Relaxed structures: Pn-3m SiC2N4(100) on R-3m RbLuS2(0001)

3 cells of SiC2N4(100) on 10 of RbLuS2(0001), with [010] along [1-100]; the film is strained by +3.0% and −0.9% in the plane and −1.1% along its normal. The learned potential PET-MAD placed the film on the substrate, for up to three pairs of terminations. DFT then relaxed up to 6 Å on each side of the interface, with the rest of the substrate held and the rest of the film rigid, and the same atoms of each slab alone.

The strained slab of Pn-3m SiC2N4(100) alone (36 C, 72 N and 18 Si atoms), relaxed in r2SCAN+rVV10:
126
Lattice="-5.9229 -3.4196 0 9.8715 -17.0979 0 0 0 32" pbc="T T F"
N -0.111 -13.195 6.768
C 4.909 -9.497 7.453
N 3.97 -16.351 7.684
N -2.689 -4.051 7.761
C 2.972 -16.849 8.031
C -3.492 -4.861 8.018
N 3.921 -9.293 8.273
N -4.302 -5.823 8.352
N 7.841 -14.054 8.474
Si 6.483 -13.509 9.11
Si 3.267 -8.114 9.102
N 3.617 -6.494 9.082
Si 0.225 -2.337 9.134
N 6.05 -11.931 9.4
C 0.475 -14.237 9.714
C -2.477 -8.869 9.687
N -0.558 -0.968 9.675
N 5.395 -14.505 9.834
N -0.384 -3.733 9.761
C 9.626 -16.912 9.932
N 0.765 -13.113 10.042
N 3.953 -19.195 10.201
C 4.961 -15.555 10.248
N 2.07 -8.492 10.216
N -2.615 -7.808 10.214
C -1.259 -4.423 10.224
C 1.658 -9.581 10.597
N -2.089 -5.12 10.748
N 4.471 -16.512 10.772
N 1.186 -10.58 11.046
Si 4.18 -18.033 11.405
Si 0.919 -12.204 11.447
Si -2.403 -6.637 11.413
N 5.498 -18.5 12.339
N 2.766 -17.957 12.318
N 2.208 -12.8 12.339
N -0.525 -12.258 12.318
N -1.083 -7.101 12.339
N -3.815 -6.558 12.318
C 6.448 -18.774 13.024
C 7.76 -14.238 13.019
C 3.157 -13.075 13.024
C 4.47 -8.539 13.019
C -0.133 -7.376 13.024
C 1.179 -2.839 13.019
N 6.826 -13.945 13.716
N 4.106 -13.354 13.707
N 3.535 -8.245 13.716
N 0.815 -7.655 13.707
N 0.245 -2.546 13.716
N -2.475 -1.956 13.707
Si 5.46 -13.659 14.656
Si 2.17 -7.959 14.656
Si -1.121 -2.26 14.656
N 4.989 -15.011 15.556
N 5.922 -12.31 15.564
N 1.699 -9.312 15.556
N 2.631 -6.61 15.564
N -1.592 -3.613 15.556
N -0.659 -0.911 15.564
C 9.418 -17.076 16.295
C 4.787 -15.933 16.3
C 6.127 -11.377 16.295
C 1.497 -10.233 16.3
C 2.837 -5.678 16.295
C -1.794 -4.534 16.3
N 3.71 -19.564 17.022
N 0.42 -13.865 17.022
N -2.871 -8.166 17.022
N 4.602 -16.847 17.06
N 1.312 -11.148 17.06
N -1.979 -5.449 17.06
Si 4.143 -18.215 17.948
Si 0.853 -12.516 17.948
Si -2.438 -6.817 17.948
N 5.498 -18.5 18.903
N 2.766 -17.957 18.882
N 2.208 -12.8 18.903
N -0.525 -12.258 18.882
N -1.083 -7.101 18.903
N -3.815 -6.558 18.882
C 6.448 -18.774 19.588
C 7.76 -14.238 19.584
C 3.157 -13.075 19.588
C 4.47 -8.539 19.584
C -0.133 -7.376 19.588
C 1.179 -2.839 19.584
N 6.826 -13.945 20.28
N 4.106 -13.354 20.272
N 3.535 -8.245 20.28
N 0.815 -7.655 20.272
N 0.245 -2.546 20.28
N -2.475 -1.956 20.272
Si 5.455 -13.695 21.185
Si 2.165 -7.996 21.185
Si -1.126 -2.297 21.185
N 5.15 -15.068 22.102
N 1.86 -9.368 22.102
N -1.431 -3.669 22.102
N 5.716 -12.366 22.213
N 2.425 -6.667 22.213
N -0.865 -0.967 22.213
C 9.471 -17.006 22.47
C 6.181 -11.307 22.47
C 2.89 -5.608 22.47
N 3.939 -19.282 22.684
C 5.301 -16.076 22.716
N 0.649 -13.583 22.684
C 2.011 -10.376 22.716
N -2.642 -7.884 22.684
C -1.28 -4.677 22.716
N 5.485 -17.086 23.369
N 2.195 -11.386 23.369
N -1.096 -5.687 23.369
Si 5.296 -18.725 23.478
Si 2.005 -13.025 23.478
Si -1.285 -7.326 23.478
N 3.008 -14.024 24.253
N -0.282 -8.325 24.253
N -3.573 -2.626 24.253
C 4.059 -13.604 24.913
C 0.768 -7.905 24.913
C -2.522 -2.206 24.913
N 5.022 -13.275 25.492
N 1.732 -7.576 25.492
N -1.559 -1.877 25.492
